Relaxed structures: Fm-3m Al(100) on Fm-3m CaS(100)

10 cells of Al(100) on 5 of CaS(100), with [021] along [01-3]; the film is strained by +1.0% and +1.0% in the plane and −1.0% along its normal. The learned potential PET-MAD placed the film on the substrate, for up to three pairs of terminations. DFT then relaxed up to 6 Å on each side of the interface, with the rest of the substrate held and the rest of the film rigid, and the same atoms of each slab alone.

The interface (Al60Ca35S35), relaxed in r2SCAN+rVV10:
130
Lattice="4.0193 8.0386 0 -8.0386 4.0193 0 0 0 43.2" pbc="T T F"
S -2.006 2.008 6.543
S -6.026 6.027 6.543
S -2.006 6.027 6.543
S 2.013 6.027 6.543
S -2.006 10.046 6.543
Ca -4.016 4.017 6.625
Ca 0.003 4.017 6.625
Ca -4.016 8.036 6.625
Ca 0.003 8.036 6.625
Ca -4.016 12.055 6.625
S 0 -0.001 9.418
Ca -2.007 2.009 9.383
S -4.019 4.019 9.418
S 0 4.019 9.418
Ca -6.027 6.028 9.383
Ca -2.007 6.028 9.383
Ca 2.012 6.028 9.383
S -4.019 8.038 9.418
S 0 8.038 9.418
Ca -2.007 10.047 9.383
Ca 0 0 12.241
S -2.01 2.01 12.241
Ca -4.019 4.019 12.241
Ca 0 4.019 12.241
S -6.029 6.029 12.241
S -2.01 6.029 12.241
S 2.01 6.029 12.241
Ca -4.019 8.039 12.241
Ca 0 8.039 12.241
S -2.01 10.048 12.241
S 0 0 15.083
Ca -2.01 2.01 15.083
S -4.019 4.019 15.083
S 0 4.019 15.083
Ca -6.029 6.029 15.083
Ca -2.01 6.029 15.083
Ca 2.01 6.029 15.083
S -4.019 8.039 15.083
S 0 8.039 15.083
Ca -2.01 10.048 15.083
Ca 0 0 17.925
S -2.01 2.01 17.925
Ca -4.019 4.019 17.925
Ca 0 4.019 17.925
S -6.029 6.029 17.925
S -2.01 6.029 17.925
S 2.01 6.029 17.925
Ca -4.019 8.039 17.925
Ca 0 8.039 17.925
S -2.01 10.048 17.925
Ca -2.008 6.029 20.749
Ca -2.011 2.01 20.751
S -8.037 4.02 20.776
S -4.031 4.037 20.758
S 0.018 4.023 20.764
Ca -6.033 6.034 20.763
Ca 2.017 6.025 20.763
S -4.034 8.036 20.764
S 0.015 8.022 20.758
Ca -2.006 10.049 20.751
S -2.003 1.991 23.513
S -2.007 6.029 23.537
S -2.011 10.068 23.514
Ca -8.036 4.021 23.617
Ca -3.998 3.989 23.587
Ca -0.076 4.025 23.587
Ca -3.937 8.034 23.586
Ca -0.015 8.069 23.587
S 2.027 5.979 23.706
S -6.038 6.081 23.706
Al 2.181 5.493 26.21
Al -6.166 6.574 26.209
Al -0.935 3.026 26.713
Al -0.574 5.835 26.701
Al -3.407 6.237 26.696
Al -3.045 9.045 26.708
Al -3.796 3.424 26.815
Al -6.619 3.813 26.768
Al 2.642 8.255 26.77
Al -0.182 8.646 26.815
Al 0.26 1.439 28.645
Al 0.676 4.218 28.6
Al -5.015 5.074 28.644
Al 1.038 6.997 28.644
Al -4.653 7.853 28.6
Al -4.236 10.631 28.646
Al -2.571 1.814 28.676
Al -2.167 4.632 28.658
Al -1.812 7.44 28.658
Al -1.406 10.257 28.676
Al 2.23 5.426 30.646
Al -6.206 6.646 30.646
Al -0.968 3.035 30.663
Al -3.808 3.434 30.664
Al -6.622 3.82 30.667
Al -0.568 5.826 30.658
Al -3.408 6.245 30.658
Al 2.645 8.252 30.667
Al -0.169 8.637 30.664
Al -3.009 9.037 30.663
Al 0.222 1.414 32.631
Al -2.591 1.816 32.631
Al 0.624 4.227 32.631
Al -2.189 4.629 32.631
Al -5.003 5.031 32.631
Al 1.026 7.041 32.631
Al -1.787 7.443 32.631
Al -4.601 7.845 32.631
Al -1.385 10.256 32.631
Al -4.199 10.658 32.631
Al -0.985 3.02 34.628
Al -3.798 3.422 34.628
Al -6.612 3.824 34.628
Al 2.231 5.432 34.628
Al -0.583 5.834 34.628
Al -3.396 6.236 34.628
Al -6.21 6.638 34.628
Al 2.632 8.245 34.628
Al -0.181 8.647 34.628
Al -2.994 9.049 34.628
Al 0.221 1.41 36.641
Al -2.593 1.812 36.641
Al 0.622 4.224 36.641
Al -2.191 4.626 36.641
Al -5.005 5.028 36.641
Al 1.024 7.037 36.641
Al -1.789 7.439 36.641
Al -4.603 7.841 36.641
Al -1.387 10.253 36.641
Al -4.201 10.655 36.641

The strained slab of Fm-3m Al(100) alone (Al60), relaxed in r2SCAN+rVV10:
60
Lattice="4.0193 8.0386 0 -8.0386 4.0193 0 0 0 23.04" pbc="T T F"
Al -0.979 3.022 6.59
Al -3.792 3.424 6.59
Al -6.606 3.826 6.59
Al 2.237 5.434 6.59
Al -0.577 5.836 6.59
Al -3.391 6.238 6.59
Al -6.204 6.64 6.59
Al 2.639 8.247 6.59
Al -0.175 8.649 6.59
Al -2.988 9.051 6.59
Al 0.227 1.415 8.552
Al -2.586 1.817 8.552
Al 0.629 4.229 8.552
Al -2.184 4.63 8.552
Al -4.998 5.032 8.552
Al 1.031 7.042 8.552
Al -1.783 7.444 8.552
Al -4.596 7.846 8.552
Al -1.381 10.257 8.552
Al -4.194 10.659 8.552
Al -0.978 3.023 10.559
Al -3.792 3.425 10.559
Al -6.606 3.827 10.559
Al 2.237 5.435 10.559
Al -0.577 5.837 10.559
Al -3.39 6.239 10.559
Al -6.204 6.641 10.559
Al 2.639 8.248 10.559
Al -0.175 8.65 10.559
Al -2.988 9.052 10.559
Al 0.227 1.416 12.522
Al -2.586 1.818 12.522
Al 0.629 4.229 12.522
Al -2.184 4.631 12.522
Al -4.998 5.033 12.522
Al 1.031 7.043 12.522
Al -1.782 7.445 12.522
Al -4.596 7.847 12.522
Al -1.38 10.258 12.522
Al -4.194 10.66 12.522
Al -0.98 3.022 14.519
Al -3.793 3.424 14.519
Al -6.607 3.826 14.519
Al 2.236 5.434 14.519
Al -0.578 5.836 14.519
Al -3.391 6.238 14.519
Al -6.205 6.64 14.519
Al 2.638 8.248 14.519
Al -0.176 8.649 14.519
Al -2.99 9.051 14.519
Al 0.226 1.413 16.532
Al -2.588 1.815 16.532
Al 0.627 4.226 16.532
Al -2.186 4.628 16.532
Al -4.999 5.03 16.532
Al 1.029 7.04 16.532
Al -1.784 7.441 16.532
Al -4.598 7.843 16.532
Al -1.382 10.255 16.532
Al -4.196 10.657 16.532
